Relaxed structures: RuSi3 on amorphous HfSiO4

The learned potential PET-MAD made the oxide and the electrode by melting and quenching. DFT then relaxed the atoms toward forces of 0.1 eV/Å.

A periodic stack of oxide and electrode (Hf19O76Ru22Si84), relaxed in r2SCAN:
201
Lattice="10.5 0 0 0 10.5 0 0 0 27.7164" pbc="T T T"
Hf 3.823 7.879 0.052
O 7.376 6.933 0.189
O 1.01 0.851 0.32
O 6.821 2.363 0.512
O 1.936 8.924 0.524
Si 10.031 1.588 0.559
O 5.663 8.949 0.826
Hf 10.271 8.285 0.97
Hf 5.752 0.809 1.288
Si 7.005 8.078 1.284
O 10.389 6.457 1.45
O 8.415 8.898 1.351
O 3.622 6.546 1.463
O 3.234 3.801 1.606
O 5.65 4.937 1.595
O 3.717 0.868 1.709
O 8.746 4.478 1.945
Si 4.08 5.117 2.008
O 9.562 1.566 2.067
Hf 1.979 10.327 2.091
Hf 6.963 3.701 2.29
O 0.137 9.559 2.489
O 7.027 0.243 2.579
Si 9.846 5.433 2.591
O 5.494 2.302 2.734
O 6.845 7.374 2.734
O 2.899 8.894 3.033
Hf 3.578 2.472 3.081
Hf 8.868 10.469 3.273
O 0.572 4.848 3.443
O 1.873 1.166 3.632
O 3.933 4.918 3.658
O 9.154 6.377 3.796
Si 7.838 7.379 4.04
O 6.889 4.28 4.177
O 8.411 8.826 4.309
Si 2.668 8.394 4.556
O 1.253 7.638 4.77
O 9.255 0.933 4.939
O 3.825 7.306 4.939
O 3.703 1.933 5.051
Si 3.777 5.682 5.128
Si 2.46 0.922 5.204
Hf 0.575 5.83 5.204
O 7.009 6.722 5.244
O 2.742 9.821 5.392
Si 6.612 5.166 5.495
O 2.365 5.235 5.749
O 9.86 3.704 5.815
O 5.057 5.161 5.952
O 1.346 1.408 6.272
Hf 9.886 1.804 6.511
O 7.508 4.643 6.733
O 9.881 5.982 6.846
Si 9.098 4.59 6.98
Si 7.541 1.085 8.116
Si 4.23 8.531 8.127
Si 1.975 9.161 8.066
O 9.331 3.559 8.228
Si 5.375 0.057 8.434
Ru 1.619 1.008 8.458
Si 3.944 2.005 8.49
Si 4.978 6.485 8.839
Si 0.687 7.517 8.948
Si 9.822 0.495 9.104
Si 6.299 2.971 9.339
Si 1.778 3.234 9.404
Ru 4.018 4.279 9.472
Si 1.957 5.644 9.678
Si 7.344 9.594 9.793
Si 9.278 3.224 9.904
Si 6.772 5.293 9.863
Si 9.307 8.289 10.186
Si 3.131 10.388 10.151
Ru 0.891 9.603 10.344
Ru 5.077 8.927 10.486
Ru 7.905 1.399 10.599
Ru 4.892 1.522 10.786
Si 9.037 5.956 10.976
Ru 1.735 1.647 11.228
Ru 0.298 4.395 11.193
Si 4.973 6.499 11.259
Si 2.78 8.187 11.435
Si 10.056 0.87 11.545
Si 3.443 3.349 11.534
Ru 2.809 5.732 11.875
Si 6.233 0.042 12.003
Si 6.829 3.139 12.034
Ru 7.06 5.626 12.289
Si 6.522 8.036 12.488
Si 0.554 6.49 12.631
Ru 9.004 7.83 12.629
Si 3.415 0.977 12.712
Si 0.5 9.133 12.675
Si 0.823 3.03 13.021
Si 8.94 4.033 12.965
Si 8.498 10.221 13.095
Ru 5.097 2.322 13.527
Ru 0.268 0.856 13.824
Si 3.302 3.977 13.793
Si 4.044 6.237 13.884
Ru 2.305 7.792 13.861
Si 5.847 4.515 14.197
Si 2.312 10.14 14.224
Si 8.372 6.046 14.28
Si 5.86 0.287 14.487
Si 7.399 2.508 14.485
Si 4.583 8.659 14.554
Ru 6.18 6.875 14.724
Si 8.139 8.43 14.941
Si 1.749 5.865 15.21
Ru 1.496 3.448 15.267
Si 9.929 4.752 15.302
Ru 10.338 7.294 15.346
Ru 8.098 0.378 15.354
Si 3.794 2.117 15.598
Si 10.252 1.766 15.951
Si 1.842 8.534 16.13
Ru 7.229 4.353 16.179
Si 10.155 9.735 16.204
Ru 1.973 0.613 16.412
Si 3.008 4.739 16.784
Si 5.061 3.74 16.91
Si 5.237 8.085 16.869
Si 7.048 6.607 16.991
Si 8.09 2.116 17.138
Si 6.357 10.184 17.178
Ru 9.864 3.669 17.34
Si 1.52 2.66 17.595
Si 10.367 6.109 17.588
Si 8.935 7.908 17.593
Si 4.271 0.842 17.826
Si 3.142 7.781 17.913
Ru 8.636 10.299 18.037
Si 0.501 0.364 18.548
Si 7.957 4.466 18.457
Si 1.979 5.878 18.577
Si 2.634 9.926 18.66
Si 4.524 2.882 19.034
Si 0.062 2.554 19.551
Si 2.249 3.704 19.559
Si 8.37 1.477 19.695
Si 6.663 3.136 19.949
O 6.313 6.038 20.207
O 6.979 8.712 20.303
Si 7.012 7.264 20.988
O 8.575 6.976 21.448
Hf 7.112 10.298 21.441
O 6.306 3.687 21.63
O 3.168 6.055 21.593
O 5.287 0.393 21.653
Hf 5.069 5.592 21.846
O 10.49 8.937 21.849
O 0.539 6.373 22.006
Si 9.893 7.469 22.194
O 6.031 7.243 22.306
O 2.885 10.037 22.349
Si 1.909 5.683 22.517
O 7.715 1.502 22.619
Si 4.13 0.506 22.748
O 1.686 4.109 22.689
Si 7.018 2.986 22.938
O 0.649 1.432 22.997
O 3.56 1.996 22.977
O 7.824 9.267 23.046
Hf 1.118 9.967 23.067
O 8.418 3.721 23.323
Hf 9.394 2.035 23.77
O 4.811 5.328 23.775
O 9.634 7.614 23.891
Hf 2.083 2.75 24.038
O 2.136 6.235 24.062
O 6.061 2.825 24.203
O 4.739 10.496 24.208
Si 8.114 8.306 24.295
O 1.565 8.901 24.683
O 7.323 7.002 24.768
O 10.462 3.191 25.027
O 10.282 0.268 25.117
O 2.586 1.003 25.383
O 8.091 1.48 25.358
Hf 3.785 5.486 25.399
Hf 0.826 7.024 25.435
O 2.804 3.825 25.481
Si 4.114 0.372 25.638
O 8.124 9.275 25.623
Si 8.863 0.163 25.933
Hf 6.471 2.735 26.167
O 8.091 4.186 26.232
O 10.318 5.507 26.222
Si 9.749 4.007 26.282
O 5.455 4.432 26.343
Hf 6.819 5.979 26.337
Hf 1.498 10.01 26.442
O 2.471 6.846 26.533
O 5.005 6.914 26.476
O 3.59 9.606 26.526
O 5.161 1.164 26.598
O 0.028 8.472 26.692
O 9.087 0.463 27.488
O 10.051 3.034 27.549

A periodic stack of oxide and electrode (Hf19O76Ru22Si84), relaxed in r2SCAN:
201
Lattice="10.5 0 0 0 10.5 0 0 0 27.2924" pbc="T T T"
O 10.063 8.462 0.028
O 8.882 0.618 0.306
O 1.419 3.935 0.264
O 1.83 7.295 0.408
O 4.811 0.541 0.572
O 3.668 5.2 0.847
O 7.428 8.471 0.922
Hf 5.684 9.2 1.062
Hf 8.759 7.092 1.203
Hf 1.037 8.985 1.227
Si 2.593 4.081 1.337
O 9.838 2.723 1.582
Si 9.513 1.143 1.681
O 9.821 5.274 1.737
O 3.315 2.691 1.754
O 6.203 3.493 1.895
O 7.186 5.981 1.909
O 0.345 0.315 2.089
Hf 5.083 1.932 2.184
O 4.564 8.093 2.278
O 6.247 0.048 2.551
O 10.093 7.987 2.646
O 1.804 4.564 2.736
Si 6.692 4.753 2.816
O 2.399 9.505 2.906
O 8.566 0.992 2.968
Hf 9.826 3.997 3.153
Si 3.645 8.561 3.497
Si 7.464 10.48 3.646
O 7.995 4.2 3.681
O 5.482 5.158 3.835
O 8.02 8.96 3.808
Hf 1.257 0.419 4.023
O 1.126 2.469 4.018
O 4.943 1.932 4.105
Si 9.536 8.458 4.134
Si 1.836 3.938 4.237
O 2.914 7.398 4.363
O 4.541 9.413 4.547
O 10.395 9.717 4.678
O 0.476 4.712 4.851
O 3.204 4.193 4.955
O 7.157 0.581 5.066
Si 4.717 4.809 5.223
O 9.581 7.247 5.199
O 2.5 0.158 5.458
Hf 5.851 1.808 5.904
Si 3.175 7.143 5.971
Si 3.85 9.91 5.955
O 5.49 3.763 6.106
O 4.449 6.168 6.074
Hf 10.485 5.987 6.407
O 9.795 2.312 6.477
O 1.826 6.519 6.569
O 3.474 8.539 6.742
O 4.764 0.4 6.786
Si 8.223 2.422 7.099
Si 2.222 2.126 7.52
Si 0.122 3.069 7.768
Si 8.344 4.774 7.803
Si 9.979 9.365 8.516
Si 1.295 0.347 8.726
Si 7.206 1.033 8.828
Si 6.441 3.38 8.832
Si 0.354 7.359 9.194
Ru 10.397 5.067 9.27
Si 7.834 9.312 9.338
Si 3.283 2.786 9.424
Ru 8.729 2.785 9.564
Si 6.497 7.367 9.7
Si 5.024 1.308 9.851
Si 2.075 8.86 9.866
Ru 0.974 2.375 9.962
Ru 7.553 5.271 9.98
Si 2.143 4.825 10.109
Si 4.158 7.648 10.139
Ru 5.094 3.764 10.711
Si 9.337 6.543 11.026
Si 9.033 1.048 11.121
Ru 9.851 9.012 11.055
Si 1.374 0.385 11.247
Si 9.811 4.026 11.371
Si 7.313 3.12 11.532
Si 5.978 5.739 11.703
Ru 3.464 5.963 11.767
Si 7.534 9.447 11.823
Si 1.609 7.529 12.024
Si 5.191 1.857 12.137
Ru 5.495 8.107 12.091
Si 1.459 2.705 12.228
Si 3.356 9.082 12.284
Si 3.523 3.671 12.444
Ru 7.996 5.087 12.856
Ru 10.408 0.885 13.091
Ru 7.433 1.077 13.088
Si 5.454 10.218 13.106
Ru 2.996 0.729 13.2
Si 1.639 5.415 13.255
Ru 10.206 6.962 13.256
Si 7.437 7.341 13.385
Ru 10.482 3.801 13.77
Si 10.405 9.211 13.783
Si 4.146 7.169 13.979
Si 8.257 3.16 14.335
Si 4.057 2.503 14.512
Ru 3.575 4.852 14.54
Si 6.064 5.207 14.52
Ru 2.133 8.551 14.491
Si 1.364 1.916 14.671
Si 9.008 5.687 14.907
Si 8.785 0.152 14.98
Si 6.201 1.833 15.088
Si 3.923 10.178 15.108
Ru 6.425 9.964 15.309
Ru 8.617 8.134 15.386
Si 6.324 7.393 15.635
Si 1.333 4.277 15.787
Si 0.379 7.678 15.774
Si 2.617 6.553 15.95
Si 6.71 3.825 16.37
Ru 4.259 8.222 16.417
Ru 9.295 4.076 16.522
Si 4.235 4.093 16.74
Si 1.525 1.121 16.865
Si 2.13 9.382 16.853
Si 9.656 1.341 16.954
Si 6.383 0.597 17.321
Si 8.889 6.516 17.298
Si 9.232 9.409 17.426
Ru 0.769 6.045 17.459
Ru 7.042 8.613 17.694
Si 3.239 2.286 18.004
Si 4.432 6.21 17.985
Si 2.036 4.182 18.269
Si 0.592 8.262 18.3
Si 7.811 4.143 18.424
Si 8.015 1.729 18.625
Si 4.649 9.012 18.573
Si 6.713 6.312 18.75
Si 4.784 0.768 19.013
Si 2.442 6.228 19.255
Si 6.962 10.321 19.662
O 0.641 8.639 19.984
Si 6.163 8.149 20.166
O 0.74 0.804 20.433
O 0.057 3.322 20.969
Si 0.419 9.866 21.101
O 10.265 6.002 21.21
O 5.278 2.696 21.442
O 8.104 4.375 21.384
Si 0.97 2.078 21.456
O 2.533 2.54 21.52
Hf 1.351 7.164 21.523
Si 9.686 4.555 21.634
O 9.48 9.566 21.766
O 3.963 0.472 22.148
O 1.546 9.295 22.127
Si 3.969 2.095 22.172
O 3.204 7.588 22.269
Hf 6.412 4.052 22.359
O 5.153 5.483 22.553
O 0.494 1.388 22.853
O 1.783 5.614 23.028
O 9.932 4.396 23.238
Hf 3.431 9.453 23.213
O 7.181 10.296 23.506
Hf 3.719 6.222 23.637
Hf 8.846 9.126 23.586
O 4.145 2.737 23.674
Si 0.85 4.619 23.962
O 7.567 7.576 24.017
O 4.863 7.989 24.095
O 1.613 3.242 24.212
O 6.945 3.95 24.216
O 10.36 7.965 24.203
O 2.262 10.247 24.59
O 4.822 0.183 24.767
Hf 0.998 1.39 24.752
Si 6.43 0.049 24.887
Si 6.267 7.748 24.942
O 9.611 0.076 24.987
Si 3.748 3.166 25.212
O 3.593 4.822 25.209
O 2.489 7.173 25.204
O 0.497 5.222 25.421
O 7.284 1.202 25.681
O 6.574 9.148 25.798
O 2.796 1.977 25.875
O 9.981 2.319 25.925
O 5.851 6.45 25.901
Hf 0.433 7.239 25.895
Si 8.866 1.1 26.049
Hf 6.49 4.377 26.029
O 5.068 3.045 26.179
Hf 3.506 0.083 26.41
O 9.264 6.193 26.752
O 8.033 3.763 26.945
Hf 3.539 6.718 26.853
O 4.224 8.629 26.963
Hf 9.972 4.251 27.126
O 1.759 10.21 27.187

A periodic stack of oxide and electrode (Hf19O76Ru22Si84), relaxed in r2SCAN:
201
Lattice="10.5 0 0 0 10.5 0 0 0 27.1412" pbc="T T T"
O 1.77 5.853 0.363
O 4.554 6.804 0.532
O 8.927 2.057 0.627
Si 1.579 9.091 0.613
Hf 0.368 2.655 0.746
Hf 10.091 6.303 0.74
Si 4.544 8.372 0.925
O 7.389 10.159 0.969
O 0.544 8.019 1.141
O 1.04 0.013 1.25
Hf 3.384 5.414 1.332
O 3.051 8.867 1.274
O 8.536 7.209 1.545
O 1.999 3.13 1.896
O 9.992 4.388 1.933
O 6.932 2.982 2.003
O 5.523 8.645 2.193
O 3.89 1.155 2.431
O 4.394 3.755 2.393
Hf 7.687 8.646 2.477
Si 0.289 0.05 2.708
Hf 8.23 1.337 2.651
O 10.343 1.618 2.669
Si 3.236 2.578 2.735
O 9.295 9.902 2.805
O 2.926 6.308 3.01
Si 5.936 3.766 3.053
O 6.263 5.342 3.14
O 6.819 0.071 3.519
Si 10.04 4.736 3.534
O 0.405 6.117 3.533
Hf 4.838 10.278 3.483
O 1.223 10.01 3.868
O 7.45 7.542 4.093
O 8.603 5.063 4.158
Si 1.864 6.382 4.229
O 3.626 8.991 4.24
O 2.826 2.658 4.309
Si 7.267 5.97 4.291
O 5.835 3.03 4.445
O 8.234 1.985 4.472
O 0.303 3.646 4.46
Si 2.195 9.225 4.931
O 1.671 7.704 5.134
Si 1.758 3.611 5.163
O 2.256 5.146 5.216
O 4.786 0.737 5.258
Hf 6.667 1.64 5.627
O 6.602 5.7 5.738
O 2.307 10.18 6.217
O 1.906 2.837 6.547
Hf 3.288 1.393 6.551
Si 6.678 9.195 6.912
Si 9.029 9.819 6.883
O 4.919 2.54 7.083
Si 6.612 6.476 7.184
Ru 8.477 7.696 7.928
Si 7.551 2.947 7.992
Si 10.068 5.901 8.012
Si 9.926 1.184 8.098
Si 9.833 3.524 8.051
Si 4.57 5.695 8.25
Si 5.219 3.417 8.512
Si 1.968 5.729 8.518
Si 5.238 9.669 8.774
Ru 7.537 10.232 9.108
Si 10.043 9.051 9.203
Si 3.699 1.03 9.27
Si 1.3 1.816 9.418
Si 1.534 7.832 9.459
Si 6.585 1.679 9.799
Si 7.376 7.882 9.868
Ru 8.895 2.316 10.112
Ru 0.722 4.096 10.062
Si 5.242 6.822 10.229
Si 3.464 8.863 10.321
Ru 9.816 6.804 10.436
Si 10.355 0.311 10.806
Ru 4.78 2.513 10.944
Si 9.059 4.63 10.984
Si 2.282 5.454 11.148
Ru 2.507 0.55 11.237
Si 2.282 2.925 11.498
Si 5.253 4.892 11.541
Si 6.979 9.844 11.489
Si 7.146 2.937 11.871
Si 1.116 7.521 11.95
Si 9.224 8.632 11.971
Ru 3.694 7.082 12.079
Si 4.835 0.394 12.169
Ru 7.26 7.331 12.157
Si 10.27 2.753 12.35
Ru 8.566 0.972 12.603
Ru 0.292 5.161 12.719
Si 3.025 9.247 12.754
Ru 0.644 9.737 12.931
Ru 3.442 4.3 13.072
Si 4.963 2.564 13.406
Si 8.723 6.036 13.434
Ru 6.492 4.647 13.584
Si 5.571 7.103 13.742
Ru 1.673 1.965 13.793
Si 6.887 10.462 14.047
Si 2.309 6.076 14.149
Si 8.036 2.767 14.281
Si 9.317 10.022 14.313
Si 0.952 8.07 14.645
Ru 4.656 0.536 14.688
Si 0.194 3.705 14.674
Ru 3.568 8.079 14.809
Si 2.228 10.38 14.81
Ru 7.684 8.386 14.928
Si 2.812 3.279 15.351
Si 5.013 4.289 15.371
Ru 10.305 6.054 15.477
Si 7.949 5.237 15.624
Si 0.079 1.32 15.661
Si 6.499 1.824 15.797
Si 5.585 9.015 15.774
Ru 5.828 6.38 16.077
Ru 9.138 3.211 16.435
Si 1.705 5.114 16.607
Si 9.049 9.629 16.617
Si 3.451 6.641 16.67
Si 2.371 9.017 16.737
Ru 4.554 2.558 16.939
Si 4.05 0.183 17.034
Si 0.258 8.064 17.028
Si 7.375 7.836 17.253
Si 8.082 1.134 17.422
Si 9.254 6.426 17.726
Si 0.547 2.161 17.775
Si 2.488 3.372 17.979
Si 5.817 4.709 18.012
Si 5.742 9.26 18.226
Si 8.151 4.399 18.296
Si 4.827 6.928 18.496
Si 5.867 1.235 18.581
Si 9.169 2.431 19.053
Si 4.479 3.192 19.379
O 1.109 5.49 20.466
O 0.394 8.445 20.528
Si 0.515 6.897 21.002
O 8.613 9.694 21.118
O 5.94 10.15 21.206
O 3.166 0.494 21.257
O 9.482 6.46 21.285
O 0.512 0.307 21.569
O 6.488 4.573 21.615
Si 10.158 9.441 21.628
O 1.615 2.673 21.69
O 4.044 8.468 21.658
Si 7.214 9.272 21.782
Si 4.377 10.022 21.772
O 6.99 7.659 21.918
Si 1.837 1.109 22.006
Hf 7.876 5.796 22.103
Hf 1.232 4.543 22.283
O 3.121 5.171 22.377
O 1.412 7.01 22.397
O 7.838 1.706 22.819
Hf 4.908 4.375 22.812
O 9.268 4.097 22.916
Hf 3.462 7.239 23.122
O 10.069 8.806 23.127
O 4.574 0.121 23.3
O 7.125 9.584 23.401
O 5.286 6.235 23.498
O 5.517 2.743 23.649
Si 8.84 2.653 23.594
O 2.012 0.975 23.7
O 2.321 8.961 23.68
Hf 6.318 1.031 23.889
O 10.091 1.72 23.985
O 0.462 5.64 24.074
O 7.902 6.24 24.07
O 1.479 3.457 24.226
Hf 6.513 7.805 24.254
Hf 0.76 7.79 24.396
Si 1.047 1.96 24.635
O 4.646 8.442 24.554
O 3.873 4.193 24.729
O 2.533 6.723 24.901
O 8.251 3.235 25.047
Hf 3.383 10.037 24.992
Hf 9.275 5.148 25.098
O 3.916 1.482 25.615
Hf 2.035 4.938 25.604
O 6.756 0.68 25.776
Si 4.25 3.059 25.873
O 10.043 6.948 25.935
O 7.165 8.514 25.968
O 1.763 9.212 26.129
O 1.077 1.716 26.21
O 5.701 3.288 26.518
O 0.163 4.231 26.485
Si 6.662 9.865 26.716
O 8.271 5.128 26.911
O 5.012 9.509 26.934
O 3.241 3.834 26.959
Hf 7.551 3.323 27.06

A periodic stack of oxide and electrode (Hf19O76Ru22Si84), relaxed in r2SCAN:
201
Lattice="10.5 0 0 0 10.5 0 0 0 26.8902" pbc="T T T"
O 5.271 5.549 0.009
O 3.344 3.398 0.246
O 8.588 1.779 0.358
Si 10.189 1.841 0.461
O 1.203 4.811 0.535
O 0.373 0.363 0.585
O 6.021 2.61 0.64
O 9.451 6.724 0.572
O 3.208 10.132 0.632
Hf 4.346 1.574 0.714
O 8.059 4.257 1.058
Si 7.529 2.744 1.15
Hf 0.735 6.585 1.258
O 6.781 7.361 1.256
O 9.274 9.095 1.55
Si 0.141 9.839 1.83
O 0.125 2.557 1.904
O 2.933 5.815 1.889
O 1.428 8.709 1.865
O 5.487 0.424 1.989
Hf 2.029 3.577 1.962
Si 3.036 9.316 2.036
Hf 8.294 5.902 2.108
O 4.174 8.212 2.098
O 2.928 1.831 2.23
O 7.618 2.048 2.675
O 10.26 5.854 2.927
O 0.153 0.063 3.245
Si 6.378 1.07 3.164
O 3.678 3.966 3.28
Hf 5.791 7.989 3.252
Si 3.598 5.578 3.432
O 3.075 10.088 3.465
O 7.554 4.811 3.584
O 5.044 6.24 3.64
O 7.843 7.463 3.624
O 7.119 10.261 3.851
Hf 10.318 2.011 4.015
O 1.308 3.53 3.985
O 5.439 1.933 4.159
O 2.368 6.033 4.384
Hf 3.225 2.165 4.475
O 4.961 8.783 4.818
O 9.498 3.697 4.926
Hf 0.586 5.323 4.912
Si 8.709 7.555 5.017
O 10.289 7.928 4.966
Si 3.656 9.691 5.005
O 1.339 1.266 5.067
Si 8.067 4.523 5.059
O 9.263 0.569 5.272
Si 7.792 10.343 5.374
Hf 0.626 9.821 5.477
O 8.739 5.997 5.591
O 2.362 8.977 5.644
O 3.938 0.614 5.681
O 8.008 8.781 5.832
O 3.915 3.214 5.903
O 7.017 3.764 5.968
O 6.81 0.689 6.262
Hf 5.662 2.346 6.295
O 0.853 5.229 6.844
Si 5.258 5.835 7.914
Si 0.93 10.307 8.18
Si 1.198 5.715 8.392
Si 8.661 2.901 8.567
Si 4.583 1.492 8.775
Si 6.942 7.328 8.86
Si 4.432 7.984 9.085
Si 7.598 9.589 9.068
Si 6.948 1.389 9.164
Si 9.506 6.702 9.189
Si 3.179 10.012 9.222
Si 10.474 1.645 9.359
Si 9.963 9 9.435
Ru 3.254 5.899 9.614
Si 3.593 3.373 9.678
Si 5.503 4.813 10.172
Si 1.448 3.083 10.392
Si 8.922 4.411 10.387
Si 1.854 7.664 10.601
Ru 0.655 5.319 10.803
Ru 8.469 1.905 10.944
Ru 6.131 8.539 10.85
Ru 5.58 2.549 11
Si 5.129 0.197 11.094
Si 7.418 6.227 11.131
Si 4.377 7.009 11.342
Si 8.342 9.972 11.392
Si 9.946 7.144 11.665
Ru 3.31 9.267 11.675
Ru 0.318 9.361 11.659
Si 0.059 1.305 11.921
Si 2.76 5.302 12.094
Si 7.637 3.652 12.399
Si 3.902 3.077 12.582
Ru 5.706 4.936 12.689
Si 2.238 0.662 12.787
Ru 1.563 3.259 12.844
Si 7.205 1.215 12.925
Si 9.834 4.588 12.872
Si 6.139 7.332 13.038
Ru 4.804 0.983 13.351
Si 1.681 8.418 13.403
Ru 8.414 6.565 13.496
Si 9.326 8.768 13.466
Ru 3.744 6.967 13.632
Ru 7.061 9.425 13.578
Ru 9.324 2.366 13.705
Ru 0.957 6.141 13.678
Si 4.649 9.175 13.839
Ru 0.446 10.289 14.321
Si 5.868 3.031 14.396
Si 8.611 0.322 14.925
Si 1.08 1.973 14.902
Si 4.453 5.049 14.867
Si 1.782 4.479 15.039
Ru 3.465 2.864 15.18
Si 9.956 6.604 15.532
Si 4.071 0.464 15.56
Si 7.587 5.565 15.609
Si 2.337 6.9 15.632
Si 9.745 3.337 15.83
Si 6.556 8.752 15.783
Si 1.994 9.69 15.932
Ru 4.108 8.573 16.134
Ru 7.468 3.016 16.198
Si 10.217 8.841 16.281
Si 5.582 6.671 16.706
Si 5.582 1.863 16.898
Ru 1.221 3.257 17.05
Si 8.349 0.978 17.232
Ru 5.082 4.218 17.165
Si 2.9 5.077 17.232
Ru 9.32 5.116 17.275
Si 2.567 1.304 17.357
Si 8.146 9.059 17.483
Si 4.816 10.276 17.813
Si 1.081 9.946 18.147
Si 7.24 4.222 18.221
Si 10.42 1.549 18.275
Si 0.838 5.383 18.421
Si 7.911 6.752 18.415
Si 3.046 8.724 18.354
Si 3.899 2.828 18.575
Si 5.651 6.067 18.969
Si 2.803 6.608 19.314
Si 0.258 3.444 19.668
Si 8.761 4.77 19.876
O 10.289 8.167 20.063
O 4.151 2.771 20.299
O 6.187 1.073 20.491
O 7.993 9.575 20.524
Si 1.122 7.364 20.736
Si 9.487 9.214 21.029
O 1.06 3.294 21.167
O 10.386 0.019 21.318
Si 5.485 2.318 21.261
Si 6.727 10.257 21.277
O 5.495 9.182 21.361
O 0.485 6.058 21.472
O 6.628 3.395 21.643
O 1.719 8.37 21.85
Hf 2.737 2.644 22.23
O 9.493 8.517 22.522
O 2.36 0.759 22.591
O 4.69 1.984 22.627
O 3.358 4.577 22.551
O 4.367 7.088 22.65
Si 5.377 8.349 22.744
O 7.13 0.208 22.776
Hf 0.132 4.714 22.789
Hf 0.994 9.954 22.868
O 6.834 7.808 23.121
O 8.72 5.458 23.314
Si 4.259 5.622 23.335
Hf 7.287 3.91 23.414
O 9.414 3.109 23.662
O 1.378 3.165 23.771
O 5.676 5.062 23.846
Hf 8.569 7.38 23.841
O 4.897 9.418 23.92
O 0.127 0.704 24.243
O 0.689 6.194 24.161
Si 0.113 2.281 24.43
Hf 6.302 0.638 24.52
O 2.143 8.616 24.512
O 6.893 2.482 24.649
O 3.269 6.027 24.705
Si 1.866 7.026 24.828
O 9.585 8.397 25.254
Hf 3.733 9.406 25.59
O 4.52 0.775 25.692
O 7.286 7.098 25.71
O 7.247 10.037 25.851
O 0.244 2.583 26.043
O 4.843 8.008 26.311
O 1.97 7.048 26.473
Si 6.012 6.955 26.707
Hf 8.376 8.637 26.693
Hf 3.334 5.326 26.756
